Relaxed surfaces of MgHgTe2 (I-42d)

Miller indices refer to the conventional cell with roughly a = 6.5 Å, c = 13.0 Å. A slab's termination, or an adsorbate's site, needn't be the most stable one. Unless it was free, the lattice is the bulk crystal's, which may come from another functional.

A (110) slab (6 Hg, 6 Mg and 12 Te atoms), relaxed in r2SCAN:
24
Lattice="8.0015 0 0 -2.7185 7.5255 0 0 0 25.8794" pbc="T T F"
Te -0.007 2.822 6.913
Te 2.547 6.596 7.027
Hg 7.668 0.202 7.822
Mg 2.324 3.982 7.818
Hg -1.218 3.692 9.269
Mg 1.359 7.49 9.371
Te 4.074 2.755 9.528
Te -1.272 6.544 9.615
Te 0.026 2.762 11.735
Te 2.718 6.55 11.678
Hg 2.723 3.682 11.905
Mg -2.642 7.489 11.881
Mg -1.283 3.726 13.999
Hg 1.363 7.445 13.974
Te -1.333 6.525 14.144
Te 4.077 2.787 14.202
Te 0.087 2.781 16.264
Te 2.715 6.518 16.351
Mg 2.718 3.727 16.509
Hg -2.577 7.455 16.61
Mg 3.684 0.22 18.061
Hg 6.309 3.965 18.058
Te 3.906 2.833 18.853
Te -1.366 6.585 18.966

A (102) slab (10 Hg, 10 Mg and 20 Te atoms), relaxed in r2SCAN:
40
Lattice="6.5017 0 0 0 18.4564 0 0 0 23.6142" pbc="T T F"
Te 1.617 4.618 6.936
Te 1.628 9.207 6.978
Te 1.545 18.44 7
Te 1.548 13.774 7.058
Mg 2.902 6.908 7.746
Hg 2.88 2.277 7.78
Mg 2.884 11.501 7.791
Hg 2.825 16.119 7.802
Mg 0.107 0.008 9.392
Hg 0.232 4.652 9.369
Hg 0.239 9.207 9.415
Mg 0.114 13.825 9.432
Te 5.036 2.319 9.543
Te 4.974 6.926 9.536
Te 5.015 11.527 9.508
Te 5.043 16.145 9.508
Te 1.711 0.066 11.732
Mg 3.388 2.332 11.786
Te 1.77 4.631 11.807
Mg 3.388 6.93 11.828
Hg 3.346 11.547 11.817
Te 1.651 13.859 11.807
Hg 3.346 16.171 11.797
Te 1.711 9.195 11.882
Te 4.974 2.336 14.079
Te 5.036 6.943 14.071
Te 5.043 11.573 14.107
Te 5.015 16.191 14.106
Hg 0.239 0.055 14.199
Hg 0.232 4.609 14.246
Mg 0.107 9.254 14.222
Mg 0.114 13.893 14.183
Hg 2.88 6.985 15.834
Hg 2.825 11.6 15.812
Mg 2.884 16.217 15.823
Mg 2.902 2.353 15.868
Te 1.628 0.055 16.636
Te 1.545 9.278 16.614
Te 1.548 13.944 16.556
Te 1.617 4.643 16.678

A (100) slab (8 Hg, 8 Mg and 16 Te atoms), relaxed in r2SCAN:
32
Lattice="6.5017 0 0 0 13.0978 0 0 0 27.3233" pbc="T T F"
Te 1.576 1.55 8.606
Hg 3.325 9.761 8.564
Te 4.838 5.063 8.725
Te 5.163 11.659 8.674
Te 1.41 7.954 8.773
Mg 3.265 3.219 9.96
Hg 0.025 3.332 10.105
Hg 3.181 13.004 10.236
Mg 3.258 6.587 10.435
Mg 0.051 9.848 10.361
Te 4.786 1.71 12.019
Te 1.721 4.834 12.044
Te 4.879 8.274 11.988
Te 1.61 11.458 12.046
Mg 6.474 0.049 13.545
Hg 6.427 6.596 13.634
Hg 3.176 9.777 13.689
Mg 3.223 3.226 13.779
Te 1.536 1.565 15.304
Te 4.861 4.914 15.278
Te 1.628 8.098 15.335
Te 4.971 11.538 15.28
Mg 0.007 9.785 16.888
Mg 3.302 6.524 16.962
Hg 6.432 3.369 17.087
Hg 3.276 13.04 17.218
Mg 0.014 0.056 17.363
Te 1.912 4.713 18.649
Te 4.661 8.418 18.551
Te 1.587 11.309 18.598
Te 4.827 1.725 18.717
Hg 0.075 6.611 18.759

A (101) slab (12 Hg, 12 Mg and 24 Te atoms), relaxed in r2SCAN:
48
Lattice="6.5017 0 0 0 14.6227 0 0 0 31.7909" pbc="T T F"
Te 1.968 11.561 7.305
Hg 2.494 9.141 8.327
Te 4.458 13.652 8.336
Te 1.447 6.601 8.419
Hg 6.412 0.787 9.023
Mg 6.449 11.762 9.17
Mg 2.934 4.878 9.854
Te 4.969 9.503 9.969
Te 1.915 2.298 10.201
Mg 0.067 7.373 10.725
Mg 3.352 14.508 10.762
Te 5.051 5.141 11.539
Te 1.549 12.495 11.461
Hg 3.372 10.376 12.096
Hg 0.103 2.81 12.425
Te 1.653 8.156 12.912
Te 4.896 0.666 12.985
Hg 3.325 6.022 13.662
Hg 0.122 13.082 13.802
Te 1.742 3.752 14.52
Te 4.859 10.978 14.484
Mg 3.322 1.531 15.139
Mg 0.06 8.847 15.111
Te 5.009 6.643 15.863
Te 1.758 13.972 15.928
Mg 0.072 4.461 16.652
Mg 3.311 11.768 16.68
Te 4.993 2.241 17.271
Te 1.608 9.637 17.307
Hg 3.373 7.534 17.989
Hg 0.074 14.593 18.129
Te 1.645 5.327 18.806
Te 4.904 12.459 18.879
Hg 3.354 3.182 19.366
Hg 0.121 10.239 19.695
Te 1.8 0.852 20.252
Te 4.8 8.12 20.33
Mg 0.101 6.107 21.029
Mg 3.317 13.242 21.066
Te 5.166 3.694 21.59
Te 1.718 11.112 21.822
Mg 6.185 1.115 21.937
Mg 3.198 8.853 22.621
Hg 3.161 5.206 22.768
Te 4.698 14.014 23.372
Te 1.207 6.963 23.455
Hg 5.745 11.474 23.464
Te 5.219 9.054 24.486
